Relaxed structures: P63/mmc Zr(0001) on I-42d CaGeN2(001)

10 cells of Zr(0001) on 3 of CaGeN2(001), with [1-100] along [010]; the film is strained by +0.8% and −3.0% in the plane and +0.7% along its normal. The learned potential PET-MAD placed the film on the substrate, for up to three pairs of terminations. DFT then relaxed up to 6 Å on each side of the interface, with the rest of the substrate held and the rest of the film rigid, and the same atoms of each slab alone.

The interface (Ca33Ge33N66Zr50), relaxed in r2SCAN+rVV10:
182
Lattice="5.4352 0 0 0 16.3057 0 0 0 44.8" pbc="T T F"
N 0.778 1.96 6.78
N 0.778 7.395 6.78
N 0.778 12.83 6.78
Ca 2.791 2.735 7.165
Ca 2.791 8.17 7.165
Ca 2.791 13.605 7.165
Ge 0.262 0.447 7.453
Ge 0.262 5.882 7.453
Ge 0.262 11.317 7.453
N 1.355 4.582 8.165
N 1.355 10.017 8.165
N 1.355 15.452 8.165
N 4.088 0.88 8.256
N 4.088 6.315 8.256
N 4.088 11.75 8.256
Ca 0.104 2.784 9.101
Ge 2.734 5.411 9.124
Ca 0.104 8.219 9.101
Ge 2.734 10.846 9.124
Ca 0.104 13.654 9.101
Ge 2.734 16.281 9.124
N 3.634 4.009 9.943
N 3.634 9.444 9.943
N 3.634 14.879 9.943
N 1.813 1.285 10.08
N 1.813 6.72 10.08
N 1.813 12.155 10.08
Ca 5.413 0.003 10.904
Ge 2.728 2.687 10.897
Ca 5.413 5.439 10.904
Ge 2.728 8.123 10.897
Ca 5.413 10.874 10.904
Ge 2.728 13.558 10.897
N 1.351 3.634 11.746
N 1.351 9.069 11.746
N 1.351 14.505 11.746
N 4.066 1.784 11.82
N 4.066 7.22 11.82
N 4.066 12.655 11.82
Ca 2.718 0 12.664
Ge 0 2.718 12.664
Ca 2.718 5.435 12.664
Ge 0 8.153 12.664
Ca 2.718 10.87 12.664
Ge 0 13.588 12.664
N 0.928 1.359 13.547
N 4.507 4.076 13.547
N 0.928 6.794 13.547
N 4.507 9.512 13.547
N 0.928 12.229 13.547
N 4.507 14.947 13.547
Ge 0 0 14.431
Ca 2.718 2.718 14.431
Ge 0 5.435 14.431
Ca 2.718 8.153 14.431
Ge 0 10.87 14.431
Ca 2.718 13.588 14.431
N 4.076 0.929 15.314
N 1.359 4.507 15.314
N 4.076 6.364 15.314
N 1.359 9.942 15.314
N 4.076 11.799 15.314
N 1.359 15.377 15.314
Ge 2.718 0 16.197
Ca 0 2.718 16.197
Ge 2.718 5.435 16.197
Ca 0 8.153 16.197
Ge 2.718 10.87 16.197
Ca 0 13.588 16.197
N 1.789 1.359 17.081
N 3.646 4.076 17.081
N 1.789 6.794 17.081
N 3.646 9.512 17.081
N 1.789 12.229 17.081
N 3.646 14.947 17.081
Ca 0 0 17.964
Ge 2.718 2.718 17.964
Ca 0 5.435 17.964
Ge 2.718 8.153 17.964
Ca 0 10.87 17.964
Ge 2.718 13.588 17.964
N 4.076 1.789 18.847
N 1.359 3.646 18.847
N 4.076 7.224 18.847
N 1.359 9.081 18.847
N 4.076 12.66 18.847
N 1.359 14.517 18.847
Ca 2.718 0 19.731
Ge 0 2.718 19.731
Ca 2.718 5.435 19.731
Ge 0 8.153 19.731
Ca 2.718 10.87 19.731
Ge 0 13.588 19.731
N 4.5 4.112 20.585
N 4.501 9.483 20.586
N 0.925 12.225 20.631
N 4.494 14.967 20.584
N 0.916 1.42 20.715
N 0.923 6.794 20.661
Ge 5.388 0.026 21.492
Ge 5.408 5.437 21.539
Ge 0.004 10.804 21.465
Ca 2.697 13.613 21.514
Ca 2.799 2.783 21.649
Ca 2.716 8.166 21.552
N 3.995 11.769 22.104
N 1.289 15.384 22.337
N 4.048 0.895 22.494
N 1.282 4.505 22.505
N 4.064 6.386 22.473
N 1.329 9.923 22.475
Ca 5.412 13.465 22.832
Ge 2.759 10.955 23.196
Ge 2.694 5.439 23.334
Ge 2.671 16.195 23.288
Ca 0.119 2.522 23.424
Ca 5.428 8.149 23.497
N 3.585 14.653 23.82
N 1.801 12.359 23.934
N 3.657 3.931 23.981
N 3.8 9.786 24.184
N 1.829 6.675 24.439
N 1.748 0.951 24.503
Ca 5.284 15.825 24.78
Ca 5.408 5.24 24.915
Ca 0.298 10.97 25.005
Ge 2.439 13.767 25.014
Ge 2.867 3.595 25.635
Ge 3.056 9.66 25.92
Zr 2.353 6.967 26.393
Zr 2.154 0.867 26.499
N 4.185 0.466 26.615
N 4.423 6.705 26.556
N 3.603 13.495 26.643
Zr 4.788 8.453 27.737
Zr 1.633 13.54 27.651
Zr 4.688 2.164 27.766
Zr 4.279 11.846 27.831
Zr 1.844 3.733 27.912
Zr 4.42 15.106 27.862
Zr 1.622 10.382 28.006
Zr 4.647 5.323 28.095
Zr 2.589 2.008 30.239
Zr 2.602 8.533 30.165
Zr 2.412 15.174 30.229
Zr 2.485 5.441 30.332
Zr 5.266 0.543 30.449
Zr 5.118 10.253 30.401
Zr 2.505 12.022 30.401
Zr 5.244 13.45 30.354
Zr 5.251 3.693 30.485
Zr 5.306 7.104 30.455
Zr 1.72 0.487 32.952
Zr 4.437 2.118 32.952
Zr 1.72 3.748 32.952
Zr 4.437 5.379 32.952
Zr 1.72 7.009 32.952
Zr 4.437 8.64 32.952
Zr 1.72 10.271 32.952
Zr 4.437 11.901 32.952
Zr 1.72 13.532 32.952
Zr 4.437 15.162 32.952
Zr 5.279 0.484 35.566
Zr 2.561 2.114 35.566
Zr 5.279 3.745 35.566
Zr 2.561 5.375 35.566
Zr 5.279 7.006 35.566
Zr 2.561 8.636 35.566
Zr 5.279 10.267 35.566
Zr 2.561 11.898 35.566
Zr 5.279 13.528 35.566
Zr 2.561 15.159 35.566
Zr 1.741 0.488 38.007
Zr 4.458 2.119 38.007
Zr 1.741 3.749 38.007
Zr 4.458 5.38 38.007
Zr 1.741 7.011 38.007
Zr 4.458 8.641 38.007
Zr 1.741 10.272 38.007
Zr 4.458 11.902 38.007
Zr 1.741 13.533 38.007
Zr 4.458 15.163 38.007

The strained slab of P63/mmc Zr(0001) alone (Zr50), relaxed in r2SCAN+rVV10:
50
Lattice="5.4352 0 0 0 16.3057 0 0 0 24" pbc="T T F"
Zr 1.787 0.434 6.929
Zr 4.495 2.07 6.927
Zr 1.778 3.687 6.928
Zr 4.506 5.322 6.928
Zr 1.782 6.96 6.928
Zr 4.502 8.586 6.929
Zr 1.783 10.219 6.929
Zr 4.5 11.844 6.928
Zr 1.785 13.477 6.93
Zr 4.498 15.104 6.928
Zr 5.327 0.435 9.352
Zr 2.611 2.064 9.358
Zr 5.329 3.694 9.358
Zr 2.61 5.324 9.351
Zr 5.328 6.954 9.356
Zr 2.611 8.587 9.355
Zr 5.329 10.216 9.356
Zr 2.611 11.847 9.357
Zr 5.328 13.477 9.355
Zr 2.61 15.109 9.357
Zr 1.814 0.436 12.005
Zr 4.532 2.067 12.005
Zr 1.814 3.698 12.005
Zr 4.532 5.328 12.005
Zr 1.814 6.959 12.005
Zr 4.532 8.589 12.005
Zr 1.814 10.22 12.005
Zr 4.532 11.851 12.005
Zr 1.814 13.481 12.005
Zr 4.532 15.112 12.005
Zr 5.373 0.433 14.62
Zr 2.656 2.064 14.62
Zr 5.373 3.694 14.62
Zr 2.656 5.325 14.62
Zr 5.373 6.955 14.62
Zr 2.656 8.586 14.62
Zr 5.373 10.216 14.62
Zr 2.656 11.847 14.62
Zr 5.373 13.478 14.62
Zr 2.656 15.108 14.62
Zr 1.835 0.438 17.061
Zr 4.553 2.068 17.061
Zr 1.835 3.699 17.061
Zr 4.553 5.329 17.061
Zr 1.835 6.96 17.061
Zr 4.553 8.591 17.061
Zr 1.835 10.221 17.061
Zr 4.553 11.852 17.061
Zr 1.835 13.482 17.061
Zr 4.553 15.113 17.061
